Relaxed structures: Fm-3m CoSi2(111) on P31c Si3N4(10-10)

11 cells of CoSi2(111) on 3 of Si3N4(10-10), with [21-3] along [1-213]; the film is strained by +1.3% and −4.0% in the plane and +1.5% along its normal. The learned potential PET-MAD placed the film on the substrate, for up to three pairs of terminations. DFT then relaxed up to 6 Å on each side of the interface, with the rest of the substrate held and the rest of the film rigid, and the same atoms of each slab alone.

The strained slab of Fm-3m CoSi2(111) alone (44 Co and 88 Si atoms), relaxed in r2SCAN+rVV10:
132
Lattice="5.6136 7.7442 0 -11.2272 7.7442 0 0 0 24" pbc="T T F"
Si 0.153 1.786 6.616
Si -2.398 4.602 6.616
Si 1.174 5.306 6.616
Si -8.522 6.714 6.616
Si -4.95 7.418 6.616
Si -1.378 8.122 6.616
Si 2.195 8.826 6.616
Si -7.502 10.234 6.616
Si -3.929 10.938 6.616
Si -0.357 11.642 6.616
Si -6.481 13.754 6.616
Co -1.866 2.517 7.327
Co 1.706 3.221 7.327
Co -4.418 5.333 7.327
Co -0.845 6.037 7.327
Co 2.727 6.741 7.327
Co -10.542 7.445 7.327
Co -6.969 8.149 7.327
Co -3.397 8.853 7.327
Co 0.175 9.557 7.327
Co -5.949 11.669 7.327
Co -2.377 12.373 7.327
Si -3.888 3.248 8.143
Si -0.316 3.952 8.143
Si 3.256 4.656 8.143
Si -6.44 6.064 8.143
Si -2.868 6.768 8.143
Si 0.705 7.472 8.143
Si 4.277 8.176 8.143
Si -8.992 8.88 8.143
Si -5.419 9.584 8.143
Si -1.847 10.288 8.143
Si -4.399 13.104 8.143
Si -1.876 2.52 9.621
Si 1.697 3.224 9.621
Si -4.427 5.336 9.621
Si -0.855 6.04 9.621
Si 2.717 6.744 9.621
Si -10.551 7.448 9.621
Si -6.979 8.152 9.621
Si -3.407 8.856 9.621
Si 0.166 9.56 9.621
Si -5.958 11.672 9.621
Si -2.386 12.377 9.621
Co -3.892 3.255 10.445
Co -0.32 3.959 10.445
Co 3.253 4.663 10.445
Co -6.444 6.071 10.445
Co -2.871 6.775 10.445
Co 0.701 7.479 10.445
Co 4.273 8.183 10.445
Co -8.995 8.887 10.445
Co -5.423 9.591 10.445
Co -1.851 10.295 10.445
Co -4.402 13.111 10.445
Si 0.22 1.882 11.246
Si -2.332 4.698 11.246
Si 1.24 5.402 11.246
Si -8.456 6.81 11.246
Si -4.884 7.514 11.246
Si -1.312 8.218 11.246
Si 2.261 8.922 11.246
Si -7.435 10.33 11.246
Si -3.863 11.034 11.246
Si -0.291 11.738 11.246
Si -6.415 13.85 11.246
Si -3.892 3.278 12.743
Si -0.32 3.982 12.743
Si 3.253 4.686 12.743
Si -6.443 6.094 12.743
Si -2.871 6.798 12.743
Si 0.701 7.502 12.743
Si 4.274 8.206 12.743
Si -8.995 8.91 12.743
Si -5.423 9.614 12.743
Si -1.85 10.318 12.743
Si -4.402 13.134 12.743
Co 0.215 1.902 13.55
Co -2.336 4.718 13.55
Co 1.236 5.422 13.55
Co -8.46 6.83 13.55
Co -4.888 7.535 13.55
Co -1.316 8.239 13.55
Co 2.257 8.943 13.55
Co -7.44 10.351 13.55
Co -3.867 11.055 13.55
Co -0.295 11.759 13.55
Co -6.419 13.871 13.55
Si -1.803 2.636 14.361
Si 1.77 3.34 14.361
Si -4.354 5.452 14.361
Si -0.782 6.157 14.361
Si 2.79 6.861 14.361
Si -10.478 7.564 14.361
Si -6.906 8.268 14.361
Si -3.334 8.973 14.361
Si 0.239 9.677 14.361
Si -5.885 11.789 14.361
Si -2.313 12.493 14.361
Si 0.215 1.9 15.846
Si -2.336 4.716 15.846
Si 1.236 5.42 15.846
Si -8.46 6.828 15.846
Si -4.888 7.532 15.846
Si -1.316 8.236 15.846
Si 2.257 8.94 15.846
Si -7.44 10.348 15.846
Si -3.867 11.052 15.846
Si -0.295 11.756 15.846
Si -6.419 13.868 15.846
Co -1.809 2.626 16.666
Co 1.764 3.33 16.666
Co -4.36 5.442 16.666
Co -0.788 6.146 16.666
Co 2.784 6.85 16.666
Co -10.484 7.554 16.666
Co -6.912 8.258 16.666
Co -3.34 8.962 16.666
Co 0.233 9.666 16.666
Co -5.891 11.778 16.666
Co -2.319 12.482 16.666
Si -3.831 3.358 17.311
Si -0.259 4.062 17.311
Si 3.313 4.766 17.311
Si -6.383 6.174 17.311
Si -2.811 6.878 17.311
Si 0.762 7.582 17.311
Si 4.334 8.286 17.311
Si -8.935 8.99 17.311
Si -5.362 9.694 17.311
Si -1.79 10.398 17.311
Si -4.342 13.214 17.311

The interface (44 Co, 144 N and 196 Si atoms), relaxed in r2SCAN+rVV10:
384
Lattice="5.6136 7.7442 0 -11.2272 7.7442 0 0 0 46.08" pbc="T T F"
N -4.771 6.242 6.974
N 0.843 6.242 6.974
N -4.771 13.986 6.974
N -9.709 9.035 7.157
N -4.096 9.035 7.157
N 1.518 9.035 7.157
N -2.829 3.973 7.555
N 2.784 3.973 7.555
N -2.829 11.717 7.555
Si -10.549 7.752 7.665
Si -4.936 7.752 7.665
Si 0.678 7.752 7.665
Si -3.775 5.329 7.857
Si 1.839 5.329 7.857
Si -3.774 13.073 7.857
Si 1.753 2.566 8.166
Si -3.86 10.31 8.166
Si 1.753 10.31 8.166
Si -1.454 3.574 8.824
Si -7.068 11.318 8.824
Si -1.454 11.318 8.824
N 0.137 2.799 9.062
N -5.476 10.543 9.062
N 0.137 10.543 9.062
N -5.782 7.744 9.207
N -0.168 7.744 9.207
N 5.445 7.744 9.207
N -2.599 2.407 9.364
N -8.212 10.151 9.364
N -2.599 10.151 9.364
N -4.07 5.553 9.53
N 1.544 5.553 9.53
N -4.07 13.297 9.53
N -6.954 5.07 9.729
N -1.34 5.07 9.729
N -6.954 12.814 9.729
Si -5.631 6.179 9.985
Si -0.017 6.179 9.985
Si -5.631 13.924 9.985
Si -0.034 1.431 10.252
Si -5.647 9.175 10.252
Si -0.034 9.175 10.252
Si -2.817 5.232 10.647
Si 2.796 5.232 10.647
Si -2.817 12.976 10.647
Si -2.828 2.238 11.014
Si -8.442 9.982 11.014
Si -2.828 9.982 11.014
N -9.785 8.925 11.226
N -4.171 8.925 11.226
N 1.443 8.925 11.226
N -1.266 1.651 11.513
N -6.88 9.395 11.513
N -1.266 9.395 11.513
N -3.12 3.848 11.618
N 2.494 3.848 11.618
N -3.12 11.592 11.618
N -5.433 6.541 11.672
N 0.181 6.541 11.672
N -5.433 14.285 11.672
N -8.233 6.516 11.767
N -2.62 6.516 11.767
N 2.994 6.516 11.767
Si -9.64 7.454 12.129
Si -4.027 7.454 12.129
Si 1.587 7.454 12.129
Si -6.78 6.429 12.714
Si -1.166 6.429 12.714
Si 4.447 6.429 12.714
Si -1.166 1.629 13.257
Si -2.808 4.094 13.286
Si 2.806 4.094 13.286
Si -6.78 9.373 13.257
Si -1.166 9.373 13.257
Si -2.808 11.838 13.286
N -6.89 4.9 13.53
N -1.277 4.9 13.53
N -6.89 12.644 13.53
N -2.589 2.452 13.814
N -9.584 7.744 13.835
N -6.777 7.744 13.835
N -3.97 7.744 13.835
N -1.163 7.744 13.835
N 1.644 7.744 13.835
N 4.45 7.744 13.835
N -8.203 10.196 13.814
N -2.589 10.196 13.814
N 0.218 2.452 13.856
N -5.396 10.196 13.856
N 0.218 10.196 13.856
N -4.083 4.9 14.14
N 1.53 4.9 14.14
N -4.083 12.644 14.14
Si -5.615 4.094 14.385
Si -0.001 4.094 14.385
Si -9.587 9.373 14.413
Si -3.973 9.373 14.413
Si 1.64 9.373 14.413
Si -5.615 11.838 14.385
Si -3.973 6.429 14.957
Si 1.64 6.429 14.957
Si -3.973 14.173 14.957
Si -6.78 7.431 15.535
Si -1.166 7.431 15.535
Si 4.447 7.431 15.535
N -5.396 6.5 15.948
N 0.218 6.5 15.948
N -5.396 14.244 15.948
N -8.203 6.536 15.969
N -2.589 6.536 15.969
N 3.024 6.536 15.969
N -0.316 3.872 16.071
N -9.697 9.431 16.146
N -4.083 9.431 16.146
N 1.53 9.431 16.146
N -5.929 11.616 16.071
N -0.316 11.616 16.071
N -1.277 1.158 16.451
N -6.89 8.902 16.451
N -1.277 8.902 16.451
Si -0.001 2.301 16.722
Si -5.615 10.045 16.722
Si -0.001 10.045 16.722
Si -5.615 5.221 17.106
Si -0.001 5.221 17.106
Si -5.615 12.966 17.106
Si -8.422 9.093 17.271
Si -2.808 9.093 17.271
Si 2.806 9.093 17.271
Si -8.422 6.173 17.655
Si -2.808 6.173 17.655
Si 2.806 6.173 17.655
N -4.083 5.03 17.926
N 1.53 5.03 17.926
N -4.083 12.774 17.926
N -6.89 5.559 18.231
N -1.277 5.559 18.231
N -6.89 13.303 18.231
N -8.736 7.744 18.306
N -3.123 7.744 18.306
N 2.491 7.744 18.306
N -2.589 2.628 18.429
N 0.218 2.664 18.408
N -8.203 10.372 18.429
N -5.396 10.409 18.408
N -2.589 10.372 18.429
N 0.218 10.409 18.408
Si -3.973 3.558 18.842
Si 1.64 3.558 18.842
Si -3.973 11.303 18.842
Si -1.166 2.557 19.421
Si -6.78 10.301 19.421
Si -1.166 10.301 19.421
Si -6.78 5.501 19.964
Si -1.166 5.501 19.964
Si -8.422 7.966 19.992
Si -2.808 7.966 19.992
Si 2.806 7.966 19.992
Si -6.78 13.245 19.964
N -1.277 1.028 20.237
N -6.89 8.772 20.237
N -1.277 8.772 20.237
N -3.97 3.872 20.542
N -1.163 3.872 20.542
N 1.644 3.872 20.542
N -8.203 6.324 20.521
N -2.589 6.324 20.521
N 3.025 6.324 20.521
N -6.777 11.616 20.542
N -3.97 11.616 20.542
N -1.163 11.616 20.542
N -5.396 6.324 20.563
N 0.218 6.324 20.563
N -5.396 14.068 20.563
N -9.697 8.772 20.847
N -4.083 8.772 20.847
N 1.53 8.772 20.847
Si -0.001 0.222 21.091
Si -3.973 5.501 21.12
Si 1.64 5.501 21.12
Si -5.615 7.966 21.091
Si -0.001 7.966 21.091
Si -3.973 13.245 21.12
Si 1.649 2.555 21.664
Si -3.976 10.307 21.664
Si 1.67 10.302 21.659
Si -6.793 11.311 22.246
Si -1.148 11.316 22.235
Si -1.182 3.556 22.256
N 0.221 2.636 22.638
N 0.24 10.372 22.608
N -2.599 2.663 22.728
N -8.191 10.379 22.688
N -5.398 10.404 22.659
N -2.573 10.424 22.654
N 1.495 5.57 22.847
N -0.324 7.717 22.764
N 5.322 7.737 22.79
N -5.956 7.79 22.777
N -4.117 5.573 22.859
N -4.103 13.238 22.852
N -6.892 5.036 23.159
N -1.327 5.021 23.185
N -6.932 12.789 23.164
Si -5.647 6.218 23.421
Si -0.04 6.153 23.449
Si -5.614 13.895 23.434
Si 0.064 9.075 23.717
Si 0.023 1.366 23.8
Si -5.616 9.139 23.829
Si -2.867 5.233 24.009
Si 2.759 5.261 23.971
Si -2.82 12.934 23.987
Si -2.743 10.041 24.326
Si -2.806 2.295 24.45
Si -8.421 10.039 24.386
N 1.525 8.856 24.644
N -4.046 8.95 24.56
N -9.706 8.909 24.663
N -1.163 9.486 24.828
N -1.205 1.757 24.938
N 2.401 3.877 24.955
N -8.259 6.541 25.027
N -6.85 9.525 25.034
N -3.202 3.894 25.076
N -2.658 6.564 25.111
N -5.456 6.674 25.098
N -3.022 11.566 25.069
N -5.409 14.178 25.13
N 0.137 6.451 25.153
N 2.946 6.503 25.188
Si -4.02 7.531 25.543
Si -9.633 7.422 25.613
Si 1.524 7.41 25.738
Si -6.883 6.538 26.041
Si -1.285 6.435 26.144
Si 4.413 6.366 26.121
Si -0.533 9.36 26.417
Si 2.493 4.226 26.619
Si -1.072 1.627 26.681
Si -2.515 11.671 26.724
Si -3.05 3.92 26.823
N -6.815 5.036 26.8
Si -6.789 9.413 26.82
N -2.64 2.255 26.997
N 4.6 7.701 27.143
N -1.097 7.844 27.095
N -7.145 12.687 27.091
N -1.709 5.115 27.209
N -7.19 7.742 27.274
N -8.232 10.409 27.339
N -1.729 10.244 27.354
Si -4.364 8.205 27.781
Si -8.965 7.693 27.934
Co 0.667 7.953 28.037
Si 1.327 5.715 28.093
Si -6.011 5.063 28.338
Si -6.997 11.319 28.294
Si -1.693 8.824 28.482
Si 2.182 9.585 28.492
Si -3.95 11.868 28.505
Si 0.034 2.567 28.57
Si -2.589 5.562 28.702
Si 4.778 7.151 28.792
Co -5.359 10.01 28.771
Co -4.153 3.986 29.043
Co -6.052 7.256 29.008
Co -0.49 4.83 29.084
Co 3.361 5.423 29.121
Co -9.048 9.725 29.094
Co -1.667 11.093 29.243
Co -4.339 13.967 29.329
Co -3.112 7.578 29.466
Si 2.442 7.443 29.69
Co -1.569 1.278 29.847
Si 1.622 4.092 29.937
Si -7.882 5.546 29.914
Si -2.035 3.446 29.96
Si -0.936 6.902 30.018
Si -7.051 9.072 30
Si -3.42 9.793 30.027
Si 0.155 10.101 29.969
Si -4.543 6.03 30.103
Si -10.518 8.37 30.102
Si -5.884 12.575 30.053
Si -0.336 4.769 31.439
Si 3.289 5.464 31.428
Si -6.446 7.027 31.389
Si -8.97 9.777 31.432
Si -5.417 10.412 31.42
Si -3.967 4.032 31.498
Si -1.823 11.123 31.502
Si 0.682 8.22 31.587
Si -4.313 13.981 31.584
Si -2.921 7.558 31.687
Si -1.184 1.194 31.908
Co 2.732 7.564 32.065
Co -1.895 3.294 32.219
Co 1.704 4.095 32.23
Co -7.87 5.479 32.249
Co 0.183 10.277 32.25
Co -4.533 6.11 32.334
Co -0.859 6.825 32.281
Co -6.972 9.046 32.278
Co -3.429 9.71 32.283
Co -5.895 12.478 32.259
Co -10.403 8.294 32.387
Si 0.204 2.687 33.148
Si -5.962 4.592 33.146
Si -2.424 5.39 33.1
Si 1.191 6.141 33.111
Si 4.777 6.788 33.102
Si -8.411 7.522 33.139
Si -4.974 8.246 33.111
Si -1.406 8.931 33.132
Si 2.185 9.615 33.139
Si -7.512 11.101 33.117
Si -3.876 11.797 33.106
Si -1.853 3.327 34.604
Si 1.719 4.031 34.604
Si -4.404 6.143 34.604
Si -0.832 6.847 34.604
Si 2.74 7.551 34.604
Si -10.529 8.255 34.604
Si -6.956 8.959 34.604
Si -3.384 9.663 34.604
Si 0.188 10.367 34.604
Si -5.936 12.479 34.604
Si -2.363 13.184 34.604
Co 0.164 2.591 35.411
Co -5.96 4.703 35.411
Co -2.388 5.407 35.411
Co 1.185 6.111 35.411
Co 4.757 6.815 35.411
Co -8.512 7.519 35.411
Co -4.939 8.223 35.411
Co -1.367 8.927 35.411
Co 2.205 9.631 35.411
Co -7.491 11.039 35.411
Co -3.919 11.743 35.411
Si -1.39 1.153 36.221
Si -3.942 3.969 36.221
Si -0.37 4.673 36.221
Si 3.203 5.377 36.221
Si -6.494 6.785 36.221
Si -2.921 7.489 36.221
Si 0.651 8.193 36.221
Si -9.045 9.601 36.221
Si -5.473 10.305 36.221
Si -1.901 11.009 36.221
Si -4.452 13.825 36.221
Si 0.164 2.593 37.707
Si -5.96 4.705 37.707
Si -2.388 5.409 37.707
Si 1.185 6.113 37.707
Si 4.757 6.817 37.707
Si -8.512 7.521 37.707
Si -4.939 8.225 37.707
Si -1.367 8.929 37.707
Si 2.205 9.633 37.707
Si -7.491 11.041 37.707
Si -3.919 11.745 37.707
Co -1.384 1.163 38.526
Co -3.936 3.979 38.526
Co -0.364 4.683 38.526
Co 3.209 5.387 38.526
Co -6.488 6.795 38.526
Co -2.915 7.499 38.526
Co 0.657 8.204 38.526
Co -9.039 9.611 38.526
Co -5.467 10.316 38.526
Co -1.895 11.02 38.526
Co -4.446 13.836 38.526
Si -1.913 3.248 39.172
Si 1.659 3.952 39.172
Si -4.465 6.064 39.172
Si -0.893 6.768 39.172
Si 2.68 7.472 39.172
Si -10.589 8.176 39.172
Si -7.016 8.88 39.172
Si -3.444 9.584 39.172
Si 0.128 10.288 39.172
Si -5.996 12.4 39.172
Si -2.424 13.104 39.172
